Relaxed structures: F-43m CdSe(111)A on P63/mmc MoSe2(0001)

4 cells of CdSe(111)A on 7 of MoSe2(0001), with [1-10] along [5-4-10]; the film is strained by +1.3% and +1.3% in the plane and −1.1% along its normal. The learned potential PET-MAD placed the film on the substrate, for up to three pairs of terminations. DFT then relaxed up to 6 Å on each side of the interface, with the rest of the substrate held and the rest of the film rigid, and the same atoms of each slab alone.

The strained slab of F-43m CdSe(111)A alone (28 Cd and 28 Se atoms), relaxed in r2SCAN+rVV10:
56
Lattice="-1.655 8.5995 0 -6.6199 -5.733 0 0 0 35.84" pbc="T T F"
Cd -4.407 -0.812 6.917
Cd -0.837 2.269 6.917
Cd -5.287 3.802 6.917
Se -6.972 -0.94 6.963
Se -3.508 1.752 6.992
Se -7.722 2.973 6.957
Se -4.124 6.096 6.961
Cd -6.84 -1.103 9.608
Cd -7.66 3.151 9.602
Cd -4.32 6.048 9.605
Cd -3.512 1.743 9.666
Se -5.172 -3.035 10.456
Se -1.861 -0.165 10.486
Se -5.993 1.267 10.487
Se -2.689 4.131 10.486
Cd -5.175 -3.04 13.122
Cd -1.865 -0.173 13.122
Cd -6.002 1.26 13.122
Cd -2.692 4.127 13.122
Se -4.347 -0.65 13.959
Se -1.037 2.216 13.959
Se -5.174 3.649 13.959
Se -1.865 6.516 13.959
Cd -4.347 -0.651 16.61
Cd -1.038 2.216 16.61
Cd -5.175 3.649 16.61
Cd -1.865 6.515 16.61
Se -6.829 -1.128 17.447
Se -3.52 1.738 17.447
Se -7.657 3.172 17.447
Se -4.347 6.038 17.447
Cd -6.83 -1.129 20.098
Cd -3.52 1.738 20.098
Cd -7.657 3.171 20.098
Cd -4.347 6.038 20.098
Se -5.174 -3.039 20.935
Se -1.865 -0.173 20.935
Se -6.002 1.26 20.935
Se -2.692 4.127 20.935
Cd -5.175 -3.04 23.586
Cd -1.865 -0.173 23.586
Cd -6.002 1.26 23.586
Cd -2.692 4.127 23.586
Se -4.354 -0.652 24.353
Se -1.035 2.22 24.357
Se -1.861 6.512 24.352
Se -5.176 3.648 24.568
Cd -4.549 -0.706 26.976
Cd -0.971 2.408 26.981
Cd -1.715 6.356 26.973
Cd -5.169 3.634 27.289
Se -3.444 1.639 27.923
Se -7.766 3.145 27.928
Se -4.306 6.13 27.903
Se -6.827 -1.132 28.137
Cd -1.861 -0.19 28.923

The interface (28 Cd, 28 Mo and 84 Se atoms), relaxed in r2SCAN+rVV10:
140
Lattice="-1.655 8.5995 0 -6.6199 -5.733 0 0 0 64" pbc="T T F"
Se -6.615 -1.911 7.457
Se -3.305 -1.911 7.457
Se -4.96 0.955 7.457
Se -1.65 0.955 7.457
Se -6.615 3.822 7.457
Se -3.305 3.822 7.457
Se -1.65 6.688 7.457
Mo -6.617 -3.823 9.112
Mo -4.962 -0.956 9.112
Mo -1.652 -0.956 9.112
Mo -6.617 1.91 9.112
Mo -3.307 1.91 9.112
Mo -4.962 4.777 9.112
Mo -1.652 4.777 9.112
Se -6.617 -1.912 10.761
Se -3.307 -1.912 10.761
Se -4.962 0.954 10.761
Se -1.653 0.954 10.761
Se -6.617 3.821 10.761
Se -3.308 3.821 10.761
Se -1.653 6.687 10.761
Se -6.62 -3.822 14.046
Se -4.965 -0.955 14.046
Se -1.655 -0.956 14.046
Se -6.62 1.911 14.046
Se -3.31 1.911 14.046
Se -4.965 4.777 14.046
Se -1.655 4.777 14.046
Mo -6.62 -1.911 15.705
Mo -3.31 -1.911 15.705
Mo -4.965 0.956 15.705
Mo -1.655 0.955 15.705
Mo -6.62 3.822 15.705
Mo -3.31 3.822 15.705
Mo -1.655 6.689 15.705
Se -6.62 -3.822 17.364
Se -4.965 -0.955 17.364
Se -1.655 -0.956 17.364
Se -6.62 1.911 17.364
Se -3.31 1.911 17.364
Se -4.965 4.777 17.364
Se -1.655 4.777 17.364
Se -6.62 -1.911 20.608
Se -3.31 -1.911 20.608
Se -4.965 0.956 20.608
Se -1.655 0.955 20.608
Se -6.62 3.822 20.608
Se -3.31 3.822 20.608
Se -1.655 6.689 20.608
Mo -6.62 -3.822 22.268
Mo -4.965 -0.955 22.268
Mo -1.655 -0.956 22.268
Mo -6.62 1.911 22.268
Mo -3.31 1.911 22.268
Mo -4.965 4.777 22.268
Mo -1.655 4.777 22.268
Se -6.62 -1.911 23.927
Se -3.31 -1.911 23.927
Se -4.965 0.956 23.927
Se -1.655 0.955 23.927
Se -6.62 3.822 23.927
Se -3.31 3.822 23.927
Se -1.655 6.689 23.927
Se -6.637 -3.8 27.192
Se -4.97 -0.942 27.186
Se -1.647 -0.934 27.192
Se -6.622 1.924 27.186
Se -3.313 1.911 27.192
Se -4.969 4.792 27.172
Se -1.659 4.793 27.187
Mo -3.303 -1.901 28.832
Mo -6.626 3.848 28.83
Mo -3.324 3.827 28.831
Mo -6.626 -1.891 28.852
Mo -4.971 0.963 28.851
Mo -1.659 0.968 28.861
Mo -1.653 6.701 28.851
Se -6.619 -3.803 30.511
Se -4.947 -0.955 30.491
Se -1.657 -0.947 30.513
Se -3.321 1.926 30.512
Se -6.622 1.953 30.485
Se -4.968 4.792 30.496
Se -1.683 4.78 30.489
Se -6.627 0.037 33.032
Cd -4.349 0.501 34.442
Cd -0.745 3.567 34.441
Cd -1.547 7.512 34.443
Se -1.661 0.997 35.022
Cd -4.974 4.807 35.364
Se -4.945 -1.868 35.587
Se -5.818 2.437 35.605
Se -2.498 5.272 35.59
Cd -1.664 0.989 37.842
Cd -4.972 -1.877 38.208
Cd -5.799 2.427 38.222
Cd -2.494 5.291 38.21
Se -5.8 -4.262 38.953
Se -2.49 -1.395 38.953
Se -6.628 0.038 38.953
Se -3.318 2.904 38.953
Cd -5.8 -4.263 41.604
Cd -2.49 -1.396 41.604
Cd -6.628 0.037 41.604
Cd -3.318 2.904 41.604
Se -4.145 0.516 42.441
Se -0.835 3.382 42.441
Se -4.973 4.815 42.441
Se -1.663 7.682 42.441
Cd -4.145 0.515 45.092
Cd -0.835 3.382 45.092
Cd -4.973 4.815 45.092
Cd -1.663 7.681 45.092
Se -4.973 -1.873 45.929
Se -1.663 0.993 45.929
Se -5.8 2.427 45.929
Se -2.49 5.293 45.929
Cd -4.973 -1.874 48.58
Cd -1.663 0.993 48.58
Cd -5.8 2.426 48.58
Cd -2.49 5.293 48.58
Se -5.8 -4.262 49.417
Se -2.49 -1.395 49.417
Se -6.628 0.038 49.417
Se -3.318 2.904 49.417
Cd -5.798 -4.266 52.053
Cd -2.498 -1.387 52.073
Cd -6.608 0.038 52.073
Cd -3.321 2.885 52.074
Se -4.142 0.511 52.873
Se -0.84 3.387 52.918
Se -4.96 4.814 52.915
Se -1.663 7.667 52.917
Cd -7.104 -2.746 55.508
Cd -4.136 0.516 55.537
Cd -8.103 2.443 55.508
Cd -5.481 4.713 55.508
Se -4.945 -1.821 56.562
Se -1.708 0.983 56.562
Se -5.756 2.381 56.568

The strained slab of F-43m CdSe(111)A alone (28 Cd and 28 Se atoms), relaxed in r2SCAN+rVV10:
56
Lattice="-1.655 8.5995 0 -6.6199 -5.733 0 0 0 38.4" pbc="T T F"
Se -6.627 0.043 7.341
Cd -4.413 0.469 8.896
Cd -0.746 3.647 8.893
Cd -1.485 7.479 8.895
Se -1.661 1.002 9.478
Cd -4.976 4.817 9.938
Se -4.97 -1.869 10.088
Se -5.802 2.431 10.095
Se -2.496 5.299 10.087
Cd -1.666 0.991 12.279
Cd -4.975 -1.874 12.712
Cd -5.802 2.427 12.717
Cd -2.493 5.293 12.711
Se -5.802 -4.26 13.437
Se -2.492 -1.394 13.437
Se -6.63 0.039 13.437
Se -3.32 2.906 13.437
Cd -5.802 -4.261 16.088
Cd -2.492 -1.394 16.088
Cd -6.629 0.039 16.088
Cd -3.32 2.905 16.088
Se -4.147 0.517 16.925
Se -0.837 3.384 16.925
Se -4.975 4.817 16.925
Se -1.665 7.683 16.925
Cd -4.147 0.517 19.576
Cd -0.837 3.383 19.576
Cd -4.974 4.816 19.576
Cd -1.665 7.683 19.576
Se -4.975 -1.872 20.413
Se -1.665 0.995 20.413
Se -5.802 2.428 20.413
Se -2.492 5.295 20.413
Cd -4.974 -1.872 23.064
Cd -1.665 0.994 23.064
Cd -5.802 2.428 23.064
Cd -2.492 5.294 23.064
Se -5.802 -4.26 23.901
Se -2.492 -1.394 23.901
Se -6.63 0.039 23.901
Se -3.32 2.906 23.901
Cd -5.8 -4.264 26.537
Cd -2.5 -1.386 26.558
Cd -6.61 0.039 26.557
Cd -3.323 2.887 26.558
Se -4.144 0.513 27.358
Se -0.842 3.389 27.402
Se -4.962 4.815 27.399
Se -1.665 7.669 27.401
Cd -7.106 -2.745 29.992
Cd -4.138 0.518 30.021
Cd -8.104 2.445 29.992
Cd -5.483 4.714 29.992
Se -4.947 -1.819 31.046
Se -1.71 0.984 31.046
Se -5.758 2.383 31.052
